Relaxed structures from a DFT study of these cases:
- a 2-atom Pt cluster on bare TaC(100)
- a single Pt adatom on bare TaC(100)
- a 3-atom Pt cluster on bare TaC(100)
- a 4-atom Pt cluster on bare TaC(100)
- a 5-atom Pt cluster on bare TaC(100)
- a 6-atom Pt cluster on bare TaC(100)

They can include metastable forms and reference structures, such as a clean host or a free molecule. Learned potentials proposed many of the starting structures, and made any amorphous part.

A slab (C52Pt4Ta52), relaxed in r2SCAN+rVV10 with the first 52 atoms held:
108
Lattice="11.3545 0 0 0 11.3545 0 0 0 25.2" pbc="T T F"
C 0 0 2
Ta 2.184 0.437 2
C 4.367 0.873 2
Ta 6.551 1.31 2
C 8.734 1.747 2
Ta 10.918 2.184 2
C 1.747 2.62 2
Ta 3.93 3.057 2
C 6.114 3.494 2
Ta 8.298 3.93 2
C 10.481 4.367 2
Ta 1.31 4.804 2
C 3.494 5.24 2
Ta 5.677 5.677 2
C 7.861 6.114 2
Ta 10.044 6.551 2
C 0.873 6.987 2
Ta 3.057 7.424 2
C 5.24 7.861 2
Ta 7.424 8.298 2
C 9.608 8.734 2
Ta 0.437 9.171 2
C 2.62 9.608 2
Ta 4.804 10.044 2
C 6.987 10.481 2
Ta 9.171 10.918 2
Ta 0 0 4.227
C 2.184 0.437 4.227
Ta 4.367 0.873 4.227
C 6.551 1.31 4.227
Ta 8.734 1.747 4.227
C 10.918 2.184 4.227
Ta 1.747 2.62 4.227
C 3.93 3.057 4.227
Ta 6.114 3.494 4.227
C 8.298 3.93 4.227
Ta 10.481 4.367 4.227
C 1.31 4.804 4.227
Ta 3.494 5.24 4.227
C 5.677 5.677 4.227
Ta 7.861 6.114 4.227
C 10.044 6.551 4.227
Ta 0.873 6.987 4.227
C 3.057 7.424 4.227
Ta 5.24 7.861 4.227
C 7.424 8.298 4.227
Ta 9.608 8.734 4.227
C 0.437 9.171 4.227
Ta 2.62 9.608 4.227
C 4.804 10.044 4.227
Ta 6.987 10.481 4.227
C 9.171 10.918 4.227
Ta 2.176 0.448 6.438
Ta 6.552 1.301 6.393
Ta 3.93 3.052 6.399
Ta 8.308 3.934 6.404
Ta 1.301 4.797 6.4
Ta 5.676 5.685 6.393
Ta 10.039 6.551 6.377
Ta 3.069 7.421 6.391
Ta 7.421 8.3 6.412
Ta 0.434 9.174 6.398
Ta 4.801 10.046 6.404
Ta 9.173 10.929 6.44
C 4.368 0.872 6.494
C 8.725 1.755 6.503
Ta 10.921 2.17 6.466
C 1.754 2.629 6.507
C 6.116 3.496 6.474
C 10.482 4.37 6.497
C 3.495 5.238 6.471
C 7.859 6.116 6.473
C 0.874 6.986 6.473
C 5.242 7.863 6.474
C 9.602 8.731 6.489
C 2.622 9.603 6.486
C 6.984 10.48 6.496
C 0.003 11.34 6.484
C 10.913 2.225 8.535
Ta 6.094 3.509 8.541
Ta 3.506 5.261 8.54
Ta 7.847 6.104 8.544
Ta 0.88 6.985 8.537
Ta 5.251 7.853 8.55
C 2.223 0.424 8.581
Ta 4.397 0.872 8.58
Ta 8.65 1.807 8.62
Ta 1.804 2.703 8.628
Ta 10.474 4.411 8.608
Ta 9.591 8.676 8.585
Ta 2.655 9.558 8.58
Ta 6.962 10.464 8.587
C 9.136 10.898 8.581
Ta 0.02 11.246 8.637
C 6.549 1.315 8.746
C 3.934 3.061 8.737
C 8.289 3.94 8.719
C 1.32 4.808 8.714
C 5.68 5.678 8.731
C 10.046 6.553 8.74
C 3.054 7.418 8.736
C 7.417 8.297 8.726
C 0.438 9.151 8.676
C 4.805 10.038 8.732
Pt 1.789 0.419 10.541
Pt 10.919 2.124 10.482
Pt 9.539 11.035 10.541
Pt 11.274 0.37 12.325

A slab (C52Pt4Ta52), relaxed in RPBE with the first 52 atoms held:
108
Lattice="11.3545 0 0 0 11.3545 0 0 0 25.2" pbc="T T F"
C 0 0 2
Ta 2.184 0.437 2
C 4.367 0.873 2
Ta 6.551 1.31 2
C 8.734 1.747 2
Ta 10.918 2.184 2
C 1.747 2.62 2
Ta 3.93 3.057 2
C 6.114 3.494 2
Ta 8.298 3.93 2
C 10.481 4.367 2
Ta 1.31 4.804 2
C 3.494 5.24 2
Ta 5.677 5.677 2
C 7.861 6.114 2
Ta 10.044 6.551 2
C 0.873 6.987 2
Ta 3.057 7.424 2
C 5.24 7.861 2
Ta 7.424 8.298 2
C 9.608 8.734 2
Ta 0.437 9.171 2
C 2.62 9.608 2
Ta 4.804 10.044 2
C 6.987 10.481 2
Ta 9.171 10.918 2
Ta 0 0 4.227
C 2.184 0.437 4.227
Ta 4.367 0.873 4.227
C 6.551 1.31 4.227
Ta 8.734 1.747 4.227
C 10.918 2.184 4.227
Ta 1.747 2.62 4.227
C 3.93 3.057 4.227
Ta 6.114 3.494 4.227
C 8.298 3.93 4.227
Ta 10.481 4.367 4.227
C 1.31 4.804 4.227
Ta 3.494 5.24 4.227
C 5.677 5.677 4.227
Ta 7.861 6.114 4.227
C 10.044 6.551 4.227
Ta 0.873 6.987 4.227
C 3.057 7.424 4.227
Ta 5.24 7.861 4.227
C 7.424 8.298 4.227
Ta 9.608 8.734 4.227
C 0.437 9.171 4.227
Ta 2.62 9.608 4.227
C 4.804 10.044 4.227
Ta 6.987 10.481 4.227
C 9.171 10.918 4.227
Ta 6.549 1.301 6.416
Ta 3.926 3.043 6.411
Ta 8.308 3.938 6.431
Ta 1.306 4.783 6.432
Ta 5.681 5.698 6.432
Ta 10.033 6.543 6.431
Ta 3.061 7.438 6.41
Ta 0.438 9.18 6.416
Ta 9.171 10.918 6.441
Ta 2.187 0.437 6.477
C 4.373 0.877 6.532
C 8.741 1.753 6.5
Ta 10.934 2.177 6.48
C 1.754 2.619 6.526
C 6.118 3.502 6.495
C 10.483 4.363 6.501
C 3.494 5.24 6.496
C 7.859 6.118 6.501
C 0.87 6.979 6.495
C 5.234 7.862 6.526
Ta 7.408 8.304 6.48
C 9.601 8.728 6.5
C 2.614 9.604 6.532
Ta 4.801 10.044 6.477
C 6.989 10.485 6.524
C 11.353 11.351 6.524
C 2.179 0.443 8.649
Ta 8.709 1.772 8.607
Ta 6.119 3.512 8.583
Ta 10.468 4.393 8.615
Ta 3.494 5.24 8.585
Ta 7.874 6.088 8.615
Ta 0.869 6.969 8.583
Ta 9.633 8.71 8.607
C 4.808 10.039 8.649
Ta 4.416 0.938 8.688
C 10.87 2.218 8.72
Ta 1.787 2.684 8.68
Ta 5.201 7.797 8.68
C 7.471 8.263 8.72
Ta 2.571 9.543 8.688
Ta 7.037 10.536 8.674
Ta 11.305 11.3 8.674
C 6.553 1.317 8.79
C 3.937 3.069 8.779
C 8.293 3.928 8.801
C 1.312 4.819 8.796
C 5.675 5.662 8.796
C 10.049 6.554 8.802
C 3.051 7.412 8.779
C 0.434 9.164 8.79
C 9.171 10.918 8.811
Pt 2.386 0.309 10.652
Pt 0.124 1.823 10.656
Pt 6.864 8.657 10.655
Pt 4.601 10.172 10.652

A slab (C52Pt4Ta52), relaxed in PBEsol with the first 52 atoms held:
108
Lattice="11.3545 0 0 0 11.3545 0 0 0 25.2" pbc="T T F"
C 0 0 2
Ta 2.184 0.437 2
C 4.367 0.873 2
Ta 6.551 1.31 2
C 8.734 1.747 2
Ta 10.918 2.184 2
C 1.747 2.62 2
Ta 3.93 3.057 2
C 6.114 3.494 2
Ta 8.298 3.93 2
C 10.481 4.367 2
Ta 1.31 4.804 2
C 3.494 5.24 2
Ta 5.677 5.677 2
C 7.861 6.114 2
Ta 10.044 6.551 2
C 0.873 6.987 2
Ta 3.057 7.424 2
C 5.24 7.861 2
Ta 7.424 8.298 2
C 9.608 8.734 2
Ta 0.437 9.171 2
C 2.62 9.608 2
Ta 4.804 10.044 2
C 6.987 10.481 2
Ta 9.171 10.918 2
Ta 0 0 4.227
C 2.184 0.437 4.227
Ta 4.367 0.873 4.227
C 6.551 1.31 4.227
Ta 8.734 1.747 4.227
C 10.918 2.184 4.227
Ta 1.747 2.62 4.227
C 3.93 3.057 4.227
Ta 6.114 3.494 4.227
C 8.298 3.93 4.227
Ta 10.481 4.367 4.227
C 1.31 4.804 4.227
Ta 3.494 5.24 4.227
C 5.677 5.677 4.227
Ta 7.861 6.114 4.227
C 10.044 6.551 4.227
Ta 0.873 6.987 4.227
C 3.057 7.424 4.227
Ta 5.24 7.861 4.227
C 7.424 8.298 4.227
Ta 9.608 8.734 4.227
C 0.437 9.171 4.227
Ta 2.62 9.608 4.227
C 4.804 10.044 4.227
Ta 6.987 10.481 4.227
C 9.171 10.918 4.227
Ta 2.187 0.436 6.438
Ta 6.551 1.301 6.374
Ta 10.938 2.175 6.446
Ta 3.927 3.043 6.37
Ta 8.31 3.94 6.387
Ta 1.305 4.78 6.387
Ta 5.682 5.701 6.387
Ta 10.032 6.541 6.387
Ta 3.061 7.438 6.369
Ta 7.404 8.306 6.446
Ta 0.436 9.18 6.374
Ta 4.8 10.045 6.438
Ta 9.171 10.918 6.397
C 4.375 0.879 6.483
C 8.743 1.754 6.458
C 1.757 2.621 6.478
C 6.12 3.503 6.452
C 10.484 4.363 6.46
C 3.494 5.24 6.452
C 7.858 6.118 6.46
C 0.868 6.978 6.452
C 5.23 7.86 6.478
C 9.599 8.727 6.458
C 2.612 9.602 6.483
C 6.99 10.488 6.476
C 11.352 11.348 6.476
Ta 8.71 1.774 8.53
Ta 6.119 3.513 8.507
Ta 10.468 4.394 8.538
Ta 3.494 5.241 8.506
Ta 7.874 6.087 8.538
Ta 0.868 6.968 8.507
Ta 9.632 8.707 8.53
C 2.182 0.441 8.556
Ta 4.422 0.947 8.603
C 10.866 2.222 8.639
Ta 1.798 2.692 8.593
Ta 5.19 7.789 8.592
C 7.476 8.259 8.639
Ta 2.566 9.534 8.603
C 4.806 10.04 8.556
Ta 7.042 10.551 8.589
Ta 11.3 11.285 8.589
C 6.554 1.32 8.699
C 3.939 3.071 8.689
C 8.293 3.929 8.706
C 1.314 4.818 8.703
C 5.674 5.663 8.703
C 10.049 6.552 8.706
C 3.048 7.41 8.689
C 0.433 9.161 8.699
C 9.171 10.918 8.718
Pt 2.402 0.296 10.506
Pt 0.176 1.785 10.501
Pt 6.81 8.697 10.501
Pt 4.584 10.186 10.506

A slab (C52Pt4Ta52), relaxed in RPBE with the first 52 atoms held:
108
Lattice="11.3545 0 0 0 11.3545 0 0 0 25.2" pbc="T T F"
C 0 0 2
Ta 2.184 0.437 2
C 4.367 0.873 2
Ta 6.551 1.31 2
C 8.734 1.747 2
Ta 10.918 2.184 2
C 1.747 2.62 2
Ta 3.93 3.057 2
C 6.114 3.494 2
Ta 8.298 3.93 2
C 10.481 4.367 2
Ta 1.31 4.804 2
C 3.494 5.24 2
Ta 5.677 5.677 2
C 7.861 6.114 2
Ta 10.044 6.551 2
C 0.873 6.987 2
Ta 3.057 7.424 2
C 5.24 7.861 2
Ta 7.424 8.298 2
C 9.608 8.734 2
Ta 0.437 9.171 2
C 2.62 9.608 2
Ta 4.804 10.044 2
C 6.987 10.481 2
Ta 9.171 10.918 2
Ta 0 0 4.227
C 2.184 0.437 4.227
Ta 4.367 0.873 4.227
C 6.551 1.31 4.227
Ta 8.734 1.747 4.227
C 10.918 2.184 4.227
Ta 1.747 2.62 4.227
C 3.93 3.057 4.227
Ta 6.114 3.494 4.227
C 8.298 3.93 4.227
Ta 10.481 4.367 4.227
C 1.31 4.804 4.227
Ta 3.494 5.24 4.227
C 5.677 5.677 4.227
Ta 7.861 6.114 4.227
C 10.044 6.551 4.227
Ta 0.873 6.987 4.227
C 3.057 7.424 4.227
Ta 5.24 7.861 4.227
C 7.424 8.298 4.227
Ta 9.608 8.734 4.227
C 0.437 9.171 4.227
Ta 2.62 9.608 4.227
C 4.804 10.044 4.227
Ta 6.987 10.481 4.227
C 9.171 10.918 4.227
Ta 6.552 1.302 6.428
Ta 3.932 3.053 6.437
Ta 8.305 3.934 6.443
Ta 1.304 4.798 6.437
Ta 5.677 5.683 6.429
Ta 10.039 6.551 6.409
Ta 3.067 7.42 6.424
Ta 7.423 8.299 6.448
Ta 0.434 9.173 6.435
Ta 4.8 10.045 6.44
Ta 2.178 0.445 6.464
C 4.367 0.872 6.522
C 8.727 1.753 6.528
Ta 10.921 2.173 6.488
C 1.752 2.628 6.532
C 6.116 3.496 6.499
C 10.482 4.37 6.524
C 3.495 5.239 6.496
C 7.859 6.116 6.498
C 0.874 6.986 6.498
C 5.242 7.862 6.5
C 9.603 8.732 6.517
C 2.622 9.604 6.513
C 6.984 10.479 6.524
Ta 9.172 10.926 6.468
C 0.002 11.343 6.515
Ta 4.396 0.873 8.639
C 10.914 2.22 8.604
Ta 6.098 3.508 8.598
Ta 3.506 5.257 8.596
Ta 7.848 6.107 8.6
Ta 0.879 6.984 8.591
Ta 5.248 7.853 8.605
Ta 9.594 8.681 8.646
Ta 2.649 9.56 8.638
Ta 6.961 10.466 8.644
C 2.216 0.428 8.65
Ta 8.657 1.804 8.667
Ta 1.8 2.696 8.675
Ta 10.475 4.408 8.661
C 0.439 9.152 8.74
C 9.139 10.906 8.654
Ta 0.016 11.269 8.698
C 6.547 1.315 8.816
C 3.936 3.062 8.809
C 8.289 3.943 8.791
C 1.319 4.81 8.785
C 5.68 5.678 8.803
C 10.045 6.555 8.81
C 3.053 7.418 8.809
C 7.415 8.296 8.794
C 4.805 10.038 8.8
Pt 1.827 0.373 10.645
Pt 10.915 2.112 10.584
Pt 9.534 10.96 10.646
Pt 11.28 0.355 12.468

A slab (C52Pt4Ta52), relaxed in PBEsol with the first 52 atoms held:
108
Lattice="11.3545 0 0 0 11.3545 0 0 0 25.2" pbc="T T F"
C 0 0 2
Ta 2.184 0.437 2
C 4.367 0.873 2
Ta 6.551 1.31 2
C 8.734 1.747 2
Ta 10.918 2.184 2
C 1.747 2.62 2
Ta 3.93 3.057 2
C 6.114 3.494 2
Ta 8.298 3.93 2
C 10.481 4.367 2
Ta 1.31 4.804 2
C 3.494 5.24 2
Ta 5.677 5.677 2
C 7.861 6.114 2
Ta 10.044 6.551 2
C 0.873 6.987 2
Ta 3.057 7.424 2
C 5.24 7.861 2
Ta 7.424 8.298 2
C 9.608 8.734 2
Ta 0.437 9.171 2
C 2.62 9.608 2
Ta 4.804 10.044 2
C 6.987 10.481 2
Ta 9.171 10.918 2
Ta 0 0 4.227
C 2.184 0.437 4.227
Ta 4.367 0.873 4.227
C 6.551 1.31 4.227
Ta 8.734 1.747 4.227
C 10.918 2.184 4.227
Ta 1.747 2.62 4.227
C 3.93 3.057 4.227
Ta 6.114 3.494 4.227
C 8.298 3.93 4.227
Ta 10.481 4.367 4.227
C 1.31 4.804 4.227
Ta 3.494 5.24 4.227
C 5.677 5.677 4.227
Ta 7.861 6.114 4.227
C 10.044 6.551 4.227
Ta 0.873 6.987 4.227
C 3.057 7.424 4.227
Ta 5.24 7.861 4.227
C 7.424 8.298 4.227
Ta 9.608 8.734 4.227
C 0.437 9.171 4.227
Ta 2.62 9.608 4.227
C 4.804 10.044 4.227
Ta 6.987 10.481 4.227
C 9.171 10.918 4.227
Ta 2.176 0.446 6.427
Ta 6.552 1.302 6.387
Ta 10.921 2.171 6.449
Ta 3.93 3.051 6.391
Ta 8.308 3.934 6.396
Ta 1.302 4.797 6.393
Ta 5.677 5.685 6.386
Ta 10.04 6.551 6.374
Ta 3.068 7.421 6.384
Ta 7.421 8.301 6.402
Ta 0.433 9.173 6.39
Ta 4.801 10.046 6.397
Ta 9.172 10.929 6.428
C 4.367 0.872 6.476
C 8.726 1.755 6.484
C 1.754 2.629 6.488
C 6.116 3.497 6.456
C 10.482 4.37 6.477
C 3.495 5.238 6.454
C 7.859 6.117 6.456
C 0.875 6.986 6.456
C 5.242 7.863 6.458
C 9.602 8.732 6.47
C 2.622 9.603 6.467
C 6.984 10.48 6.479
C 0.002 11.34 6.466
C 10.913 2.228 8.521
Ta 6.097 3.509 8.518
Ta 3.506 5.258 8.518
Ta 7.848 6.106 8.522
Ta 0.88 6.984 8.516
Ta 5.25 7.853 8.527
C 2.221 0.422 8.565
Ta 4.396 0.874 8.559
Ta 8.652 1.805 8.594
Ta 1.803 2.7 8.6
Ta 10.474 4.41 8.579
Ta 9.594 8.678 8.559
Ta 2.651 9.558 8.554
Ta 6.961 10.465 8.564
C 9.137 10.898 8.565
Ta 0.019 11.249 8.606
C 6.546 1.316 8.717
C 3.937 3.062 8.71
C 8.289 3.942 8.698
C 1.32 4.809 8.694
C 5.68 5.679 8.705
C 10.045 6.553 8.715
C 3.054 7.417 8.711
C 7.417 8.296 8.701
C 0.439 9.149 8.66
C 4.805 10.038 8.708
Pt 1.806 0.443 10.509
Pt 10.923 2.099 10.457
Pt 9.517 11.048 10.509
Pt 11.28 0.342 12.276

A slab (C52Pt5Ta52), relaxed in r2SCAN+rVV10 with the first 52 atoms held:
109
Lattice="11.3545 0 0 0 11.3545 0 0 0 25.2" pbc="T T F"
C 0 0 2
Ta 2.184 0.437 2
C 4.367 0.873 2
Ta 6.551 1.31 2
C 8.734 1.747 2
Ta 10.918 2.184 2
C 1.747 2.62 2
Ta 3.93 3.057 2
C 6.114 3.494 2
Ta 8.298 3.93 2
C 10.481 4.367 2
Ta 1.31 4.804 2
C 3.494 5.24 2
Ta 5.677 5.677 2
C 7.861 6.114 2
Ta 10.044 6.551 2
C 0.873 6.987 2
Ta 3.057 7.424 2
C 5.24 7.861 2
Ta 7.424 8.298 2
C 9.608 8.734 2
Ta 0.437 9.171 2
C 2.62 9.608 2
Ta 4.804 10.044 2
C 6.987 10.481 2
Ta 9.171 10.918 2
Ta 0 0 4.227
C 2.184 0.437 4.227
Ta 4.367 0.873 4.227
C 6.551 1.31 4.227
Ta 8.734 1.747 4.227
C 10.918 2.184 4.227
Ta 1.747 2.62 4.227
C 3.93 3.057 4.227
Ta 6.114 3.494 4.227
C 8.298 3.93 4.227
Ta 10.481 4.367 4.227
C 1.31 4.804 4.227
Ta 3.494 5.24 4.227
C 5.677 5.677 4.227
Ta 7.861 6.114 4.227
C 10.044 6.551 4.227
Ta 0.873 6.987 4.227
C 3.057 7.424 4.227
Ta 5.24 7.861 4.227
C 7.424 8.298 4.227
Ta 9.608 8.734 4.227
C 0.437 9.171 4.227
Ta 2.62 9.608 4.227
C 4.804 10.044 4.227
Ta 6.987 10.481 4.227
C 9.171 10.918 4.227
Ta 2.196 0.435 6.418
Ta 6.541 1.302 6.439
Ta 10.919 2.184 6.395
Ta 3.934 3.049 6.434
Ta 8.294 3.918 6.392
Ta 1.326 4.809 6.401
Ta 5.66 5.675 6.403
Ta 10.051 6.548 6.383
Ta 3.066 7.438 6.449
Ta 7.417 8.305 6.378
Ta 0.45 9.172 6.398
Ta 4.795 10.043 6.445
Ta 9.16 10.924 6.393
C 11.349 0.002 6.48
C 4.367 0.871 6.477
C 8.732 1.745 6.477
C 1.738 2.624 6.499
C 6.12 3.497 6.49
C 10.483 4.368 6.471
C 3.494 5.24 6.504
C 7.863 6.111 6.469
C 0.873 6.988 6.476
C 5.249 7.86 6.506
C 9.609 8.735 6.47
C 2.608 9.609 6.509
C 6.991 10.477 6.501
Ta 10.461 4.371 8.541
Ta 7.882 6.121 8.535
Ta 9.616 8.727 8.534
C 2.133 0.432 8.607
Ta 4.371 0.878 8.634
C 6.594 1.337 8.634
Ta 8.76 1.757 8.56
Ta 1.659 2.658 8.608
C 3.917 3.088 8.566
Ta 6.185 3.568 8.599
Ta 3.481 5.239 8.638
Ta 0.822 6.954 8.56
C 3.006 7.38 8.602
Ta 5.33 7.824 8.632
C 4.823 10.038 8.581
Ta 7.069 10.443 8.622
Ta 11.307 11.352 8.56
C 10.912 2.19 8.739
C 8.309 3.938 8.726
C 1.294 4.806 8.727
C 5.689 5.681 8.736
C 10.034 6.549 8.722
C 7.435 8.287 8.714
C 0.415 9.171 8.726
Ta 2.514 9.596 8.665
C 9.177 10.915 8.742
Pt 4.02 2.873 10.503
Pt 3.35 7.796 10.51
Pt 2.593 0.481 10.553
Pt 6.122 1.056 10.563
Pt 4.756 10.066 10.563

A slab (C52Pt5Ta52), relaxed in r2SCAN+rVV10 with the first 52 atoms held:
109
Lattice="11.3545 0 0 0 11.3545 0 0 0 25.2" pbc="T T F"
C 0 0 2
Ta 2.184 0.437 2
C 4.367 0.873 2
Ta 6.551 1.31 2
C 8.734 1.747 2
Ta 10.918 2.184 2
C 1.747 2.62 2
Ta 3.93 3.057 2
C 6.114 3.494 2
Ta 8.298 3.93 2
C 10.481 4.367 2
Ta 1.31 4.804 2
C 3.494 5.24 2
Ta 5.677 5.677 2
C 7.861 6.114 2
Ta 10.044 6.551 2
C 0.873 6.987 2
Ta 3.057 7.424 2
C 5.24 7.861 2
Ta 7.424 8.298 2
C 9.608 8.734 2
Ta 0.437 9.171 2
C 2.62 9.608 2
Ta 4.804 10.044 2
C 6.987 10.481 2
Ta 9.171 10.918 2
Ta 0 0 4.227
C 2.184 0.437 4.227
Ta 4.367 0.873 4.227
C 6.551 1.31 4.227
Ta 8.734 1.747 4.227
C 10.918 2.184 4.227
Ta 1.747 2.62 4.227
C 3.93 3.057 4.227
Ta 6.114 3.494 4.227
C 8.298 3.93 4.227
Ta 10.481 4.367 4.227
C 1.31 4.804 4.227
Ta 3.494 5.24 4.227
C 5.677 5.677 4.227
Ta 7.861 6.114 4.227
C 10.044 6.551 4.227
Ta 0.873 6.987 4.227
C 3.057 7.424 4.227
Ta 5.24 7.861 4.227
C 7.424 8.298 4.227
Ta 9.608 8.734 4.227
C 0.437 9.171 4.227
Ta 2.62 9.608 4.227
C 4.804 10.044 4.227
Ta 6.987 10.481 4.227
C 9.171 10.918 4.227
Ta 2.211 0.423 6.398
Ta 6.552 1.32 6.447
Ta 10.904 2.184 6.378
Ta 3.953 3.05 6.374
Ta 8.298 3.93 6.447
Ta 1.287 4.811 6.374
Ta 5.691 5.676 6.379
Ta 10.043 6.541 6.447
Ta 3.029 7.438 6.397
Ta 7.43 8.306 6.388
Ta 0.435 9.146 6.449
Ta 4.805 10.07 6.449
Ta 9.165 10.909 6.388
C 4.368 0.885 6.496
C 8.739 1.738 6.497
C 1.75 2.616 6.47
C 6.112 3.503 6.498
C 10.483 4.358 6.498
C 3.49 5.244 6.47
C 7.856 6.123 6.497
C 0.873 6.976 6.496
C 5.228 7.869 6.471
C 9.607 8.729 6.492
C 2.62 9.608 6.479
C 6.988 10.486 6.492
C 0.012 11.346 6.471
Ta 0.027 0.022 8.537
Ta 1.747 2.623 8.525
Ta 3.493 5.237 8.525
Ta 5.213 7.838 8.537
Ta 4.304 0.927 8.623
C 6.552 1.312 8.586
Ta 8.803 1.692 8.623
Ta 6.051 3.548 8.628
C 8.297 3.93 8.551
Ta 10.544 4.313 8.629
Ta 7.792 6.169 8.623
C 10.042 6.549 8.586
Ta 0.936 6.934 8.623
Ta 9.565 8.771 8.61
Ta 2.62 9.608 8.573
Ta 7.03 10.444 8.61
C 2.178 0.446 8.725
C 10.928 2.183 8.73
C 3.919 3.062 8.714
C 1.321 4.799 8.714
C 5.666 5.678 8.73
C 3.062 7.414 8.725
C 7.422 8.296 8.725
C 0.463 9.226 8.691
C 4.778 9.99 8.691
C 9.173 10.919 8.725
Pt 6.795 1.699 10.548
Pt 8.298 3.93 10.507
Pt 9.8 6.161 10.548
Pt 11.32 8.414 10.567
Pt 5.274 10.801 10.568

A slab (C52Pt5Ta52), relaxed in r2SCAN+rVV10 with the first 52 atoms held:
109
Lattice="11.3545 0 0 0 11.3545 0 0 0 25.2" pbc="T T F"
C 0 0 2
Ta 2.184 0.437 2
C 4.367 0.873 2
Ta 6.551 1.31 2
C 8.734 1.747 2
Ta 10.918 2.184 2
C 1.747 2.62 2
Ta 3.93 3.057 2
C 6.114 3.494 2
Ta 8.298 3.93 2
C 10.481 4.367 2
Ta 1.31 4.804 2
C 3.494 5.24 2
Ta 5.677 5.677 2
C 7.861 6.114 2
Ta 10.044 6.551 2
C 0.873 6.987 2
Ta 3.057 7.424 2
C 5.24 7.861 2
Ta 7.424 8.298 2
C 9.608 8.734 2
Ta 0.437 9.171 2
C 2.62 9.608 2
Ta 4.804 10.044 2
C 6.987 10.481 2
Ta 9.171 10.918 2
Ta 0 0 4.227
C 2.184 0.437 4.227
Ta 4.367 0.873 4.227
C 6.551 1.31 4.227
Ta 8.734 1.747 4.227
C 10.918 2.184 4.227
Ta 1.747 2.62 4.227
C 3.93 3.057 4.227
Ta 6.114 3.494 4.227
C 8.298 3.93 4.227
Ta 10.481 4.367 4.227
C 1.31 4.804 4.227
Ta 3.494 5.24 4.227
C 5.677 5.677 4.227
Ta 7.861 6.114 4.227
C 10.044 6.551 4.227
Ta 0.873 6.987 4.227
C 3.057 7.424 4.227
Ta 5.24 7.861 4.227
C 7.424 8.298 4.227
Ta 9.608 8.734 4.227
C 0.437 9.171 4.227
Ta 2.62 9.608 4.227
C 4.804 10.044 4.227
Ta 6.987 10.481 4.227
C 9.171 10.918 4.227
Ta 2.186 0.438 6.434
Ta 6.549 1.309 6.434
Ta 10.921 2.175 6.392
Ta 3.932 3.055 6.434
Ta 8.299 3.925 6.398
Ta 1.316 4.806 6.398
Ta 5.669 5.674 6.392
Ta 10.044 6.551 6.387
Ta 3.066 7.427 6.392
Ta 7.419 8.296 6.398
Ta 0.435 9.176 6.398
Ta 4.802 10.046 6.434
Ta 9.168 10.926 6.392
C 11.353 0 6.499
C 4.367 0.873 6.48
C 8.736 1.747 6.499
C 1.74 2.628 6.502
C 6.122 3.501 6.502
C 10.483 4.367 6.473
C 3.493 5.242 6.499
C 7.861 6.112 6.473
C 0.873 6.989 6.473
C 5.241 7.859 6.499
C 9.606 8.734 6.473
C 2.613 9.601 6.502
C 6.994 10.473 6.502
Ta 10.462 4.382 8.542
Ta 7.876 6.133 8.542
Ta 0.858 6.968 8.542
Ta 9.627 8.719 8.542
C 2.151 0.435 8.56
Ta 4.367 0.873 8.632
C 6.582 1.312 8.559
Ta 8.761 1.755 8.598
Ta 1.666 2.676 8.617
C 3.929 3.089 8.559
Ta 6.17 3.574 8.618
Ta 3.486 5.267 8.598
Ta 5.248 7.834 8.598
Ta 2.564 9.527 8.617
C 4.805 10.012 8.559
Ta 7.068 10.425 8.618
Ta 11.328 11.347 8.598
C 10.912 2.191 8.735
C 8.307 3.936 8.726
C 1.304 4.814 8.726
C 5.685 5.684 8.735
C 10.044 6.551 8.728
C 3.05 7.418 8.735
C 7.43 8.288 8.726
C 0.427 9.165 8.726
C 9.177 10.91 8.735
Pt 2.403 0.469 10.519
Pt 6.334 1.279 10.518
Pt 3.963 2.84 10.518
Pt 4.773 10.263 10.519
Pt 4.368 0.875 12.274
